Relaxed structures from a DFT study of tBuCOOH adsorbed on hydroxylated monoclinic ZrO2(-111), with 4.5 bridging OH per nm²

They can include metastable forms and reference structures, such as a clean host or a free molecule. Learned potentials proposed many of the starting structures, and made any amorphous part.

A slab (C5H22O80Zr36), relaxed in r2SCAN+rVV10 with the first 45 atoms held:
143
Lattice="11.9703 0 0 -4.9808 11.1149 0 0 0 31" pbc="T T F"
H 0.136 2.003 5.001
H 6.455 5.707 5.001
H 0.808 9.414 5
H 7.439 2.711 5.131
H 1.79 6.416 5.131
H -3.862 10.115 5.135
O -0.314 2.757 5.399
O 6.005 6.461 5.4
O 0.357 10.167 5.4
O 7.946 3.331 5.665
O 2.297 7.037 5.664
O -3.355 10.739 5.665
O 10.665 0.424 6.316
O 5.014 4.129 6.315
O -0.636 7.834 6.316
O 4.149 0.677 6.63
O 8.146 0.699 6.563
Zr 9.684 2.355 6.648
O -1.501 4.382 6.631
O 2.496 4.404 6.561
Zr 4.033 6.059 6.648
O -3.155 8.109 6.562
O 4.819 8.087 6.63
Zr -1.617 9.764 6.647
Zr 3.741 2.632 7.046
Zr -1.91 6.337 7.046
Zr 4.411 10.042 7.046
Zr 6.226 0.108 7.101
Zr 0.575 3.813 7.1
Zr 6.894 7.518 7.101
O 1.75 2.014 7.175
O 8.07 5.719 7.178
O 2.42 9.424 7.178
Zr 0.501 0.4 7.405
Zr 6.821 4.106 7.405
Zr 1.17 7.811 7.405
O 5.89 2.14 7.743
O 0.24 5.845 7.743
O 6.559 9.55 7.743
O -0.659 2.231 8.026
O 5.661 5.936 8.027
O 0.011 9.641 8.027
O 8.57 3.07 8.241
O 2.919 6.775 8.241
O -2.731 10.48 8.24
O 3.798 3.007 8.989
O -1.852 6.722 8.986
O 4.467 10.428 8.995
O 6.695 0.197 9.328
O 1.036 3.898 9.31
O 7.349 7.612 9.322
O 0.242 0.316 9.545
O 6.563 4.016 9.545
O 0.911 7.725 9.547
Zr 5.566 2.025 9.842
Zr -0.088 5.735 9.844
Zr 6.214 9.453 9.873
O 4.248 0.464 10.009
O -1.407 4.172 9.999
O 4.91 7.873 10.015
Zr -0.279 2.337 10.153
Zr 6.036 6.048 10.164
Zr 0.393 9.754 10.169
Zr 8.622 3.564 10.254
Zr 2.966 7.256 10.261
Zr -2.679 10.964 10.258
O 9.746 1.738 10.425
O 4.09 5.425 10.411
O -1.556 9.135 10.418
Zr 8.455 0.146 10.615
Zr 2.775 3.86 10.584
Zr -2.879 7.572 10.58
O 1.781 1.871 10.88
O 8.091 5.587 10.874
O 2.449 9.282 10.891
O 7.31 1.993 11.121
O 1.647 5.689 11.108
O -3.995 9.409 11.113
O 4.55 2.883 11.443
O -1.115 6.578 11.444
O 5.208 10.295 11.48
O -0.188 2.89 12.162
O 6.088 6.531 12.191
O 0.436 10.242 12.194
O 8.968 3.702 12.399
O 3.33 7.337 12.387
O -2.305 11.077 12.393
O 8.082 0.042 12.731
O 2.451 3.749 12.691
O -3.207 7.458 12.686
Zr 1.534 1.774 13.018
Zr 7.837 5.5 13.021
Zr 2.191 9.177 13.02
O 0.26 0.19 13.248
Zr 7.753 2.085 13.279
O 6.592 3.886 13.302
Zr 2.121 5.785 13.325
O 0.93 7.581 13.265
Zr -3.553 9.498 13.318
Zr 4.598 3.257 13.383
Zr -1.058 6.969 13.38
Zr 5.259 10.697 13.5
O 9.833 1.604 13.66
Zr -1.317 3.572 13.71
O 4.189 5.215 13.801
Zr 4.967 7.244 13.779
O -1.47 8.923 13.798
O 6.522 8.883 13.85
Zr -0.685 10.945 13.784
O 5.836 1.486 13.861
O 0.192 5.194 13.859
O 3.318 1.762 14.124
O -2.333 5.46 14.123
O 3.981 9.124 14.08
O 0.363 2.558 14.759
O 6.709 6.281 14.772
O 1.057 9.97 14.767
O 2.989 6.829 15.037
O -2.659 10.551 15.023
O 8.621 3.036 15.119
H 1.572 10.627 15.248
H 0.87 3.203 15.264
H 7.216 6.944 15.252
H 1.867 0.193 15.411
H 2.533 7.586 15.422
H 8.142 3.747 15.561
O 5.329 10.96 15.749
H 9.246 2.081 16.099
C 10.235 0.479 16.805
O 9.648 1.627 16.946
H -4.438 10.167 16.946
H 5.354 8.994 17.41
H 0.858 0.666 17.608
C -4.607 10.82 17.802
C 5.863 11.004 18.068
C 5.211 9.63 18.284
H 4.139 9.726 18.471
H -4.134 10.375 18.679
H 11.085 1.759 19.15
H 5.665 9.146 19.151
C 10.626 0.78 19.287
H 9.565 0.932 19.486
H 11.077 0.308 20.162

A slab (C5H22O80Zr36), relaxed in r2SCAN+rVV10 with the first 45 atoms held:
143
Lattice="11.9703 0 0 -4.9808 11.1149 0 0 0 31" pbc="T T F"
H 0.136 2.003 5.001
H 6.455 5.707 5.001
H 0.808 9.414 5
H 7.439 2.711 5.131
H 1.79 6.416 5.131
H -3.862 10.115 5.135
O -0.314 2.757 5.399
O 6.005 6.461 5.4
O 0.357 10.167 5.4
O 7.946 3.331 5.665
O 2.297 7.037 5.664
O -3.355 10.739 5.665
O 10.665 0.424 6.316
O 5.014 4.129 6.315
O -0.636 7.834 6.316
O 4.149 0.677 6.63
O 8.146 0.699 6.563
Zr 9.684 2.355 6.648
O -1.501 4.382 6.631
O 2.496 4.404 6.561
Zr 4.033 6.059 6.648
O -3.155 8.109 6.562
O 4.819 8.087 6.63
Zr -1.617 9.764 6.647
Zr 3.741 2.632 7.046
Zr -1.91 6.337 7.046
Zr 4.411 10.042 7.046
Zr 6.226 0.108 7.101
Zr 0.575 3.813 7.1
Zr 6.894 7.518 7.101
O 1.75 2.014 7.175
O 8.07 5.719 7.178
O 2.42 9.424 7.178
Zr 0.501 0.4 7.405
Zr 6.821 4.106 7.405
Zr 1.17 7.811 7.405
O 5.89 2.14 7.743
O 0.24 5.845 7.743
O 6.559 9.55 7.743
O -0.659 2.231 8.026
O 5.661 5.936 8.027
O 0.011 9.641 8.027
O 8.57 3.07 8.241
O 2.919 6.775 8.241
O -2.731 10.48 8.24
O 3.794 3.02 8.996
O -1.853 6.712 8.987
O 4.465 10.426 8.984
O 6.678 0.193 9.322
O 1.045 3.901 9.326
O 7.352 7.602 9.304
O 0.245 0.319 9.547
O 6.562 4.025 9.543
O 0.913 7.719 9.548
Zr 6.225 9.436 9.836
Zr 5.545 2.041 9.857
Zr -0.072 5.729 9.851
O 4.247 0.458 10.027
O -1.402 4.174 10.01
O 4.907 7.875 10.018
Zr -0.277 2.347 10.165
Zr 6.042 6.046 10.156
Zr 0.385 9.743 10.161
Zr 8.621 3.561 10.253
Zr 2.96 7.243 10.284
Zr -2.684 10.964 10.259
O 9.741 1.728 10.42
O 4.103 5.433 10.441
O -1.565 9.132 10.399
Zr 8.416 0.166 10.572
Zr 2.789 3.873 10.629
Zr -2.877 7.567 10.572
O 1.784 1.88 10.901
O 8.098 5.58 10.881
O 2.444 9.274 10.893
O 7.302 2.009 11.103
O 1.649 5.693 11.142
O -4.011 9.394 11.098
O -1.096 6.615 11.436
O 5.204 10.294 11.429
O 4.546 2.868 11.47
O -0.23 2.841 12.178
O 6.132 6.591 12.165
O 0.431 10.175 12.203
O 8.984 3.678 12.392
O 3.321 7.36 12.435
O -2.323 11.014 12.377
O 8.08 0.067 12.667
O 2.512 3.778 12.739
O -3.204 7.461 12.682
Zr 1.502 1.788 13.017
Zr 7.827 5.49 13.02
Zr 2.183 9.183 13.029
O 0.273 0.19 13.256
Zr 7.773 2.096 13.309
O 6.586 3.869 13.293
Zr -3.52 9.492 13.304
Zr 5.265 10.735 13.347
Zr -1.061 6.946 13.375
O 0.967 7.553 13.447
Zr 4.623 3.141 13.468
Zr 2.094 5.76 13.512
Zr 5.04 7.429 13.711
O 5.843 1.452 13.838
O 9.831 1.544 13.769
Zr -1.359 3.559 13.779
O 0.122 5.175 13.763
O 4.346 5.297 13.76
O -1.461 8.906 13.803
O 6.502 8.953 13.841
Zr -0.698 10.889 13.789
O 3.302 1.646 14.06
O -2.362 5.488 14.134
O 3.993 9.265 14.097
O 0.36 2.59 14.737
H 4.451 5.22 14.725
O 6.675 6.322 14.743
O 1.071 9.994 14.777
O 8.652 3.13 15.032
O -2.672 10.496 15.04
H 0.904 3.293 15.143
O 3.298 6.935 15.074
H 1.567 10.681 15.237
H 1.863 0.147 15.419
H 8.185 3.869 15.437
O 2.193 4.494 15.426
H 7.197 6.853 15.352
H 2.901 7.689 15.521
O 4.23 3.62 15.704
C 3.09 3.946 16.141
H 1.601 1.846 17.021
H 3.336 1.532 17.239
H 0.645 4.118 17.476
C 2.481 2.092 17.621
C 2.758 3.606 17.589
H 1.681 5.449 17.992
H 4.846 3.378 18.145
C 1.526 4.372 18.065
H 4.2 4.997 18.435
C 3.966 3.931 18.47
H 2.289 1.781 18.65
H 1.322 4.122 19.109
H 3.745 3.664 19.505
